Relaxed crystal structures

GdAu6Cd (Fm-3m), relaxed in r2SCAN:
{"group": "Fm-3m", "cell": {"a": 8.498}, "sites": [["Gd", "4a", 0, 0, 0], ["Cd", "4b", 0.5, 0.5, 0.5], ["Au", "24d", 0, 0.25, 0.25]]}

GdRhZn2 (I4/mmm), relaxed in r2SCAN:
{"group": "I4/mmm", "cell": {"a": 5.01, "c": 5.476}, "sites": [["Gd", "2a", 0, 0, 0], ["Rh", "2b", 0, 0, 0.5], ["Zn", "4d", 0, 0.5, 0.25]]}

GdPd6Hg (Fm-3m), relaxed in r2SCAN:
{"group": "Fm-3m", "cell": {"a": 8.122}, "sites": [["Gd", "4a", 0, 0, 0], ["Hg", "4b", 0.5, 0.5, 0.5], ["Pd", "24d", 0, 0.25, 0.25]]}
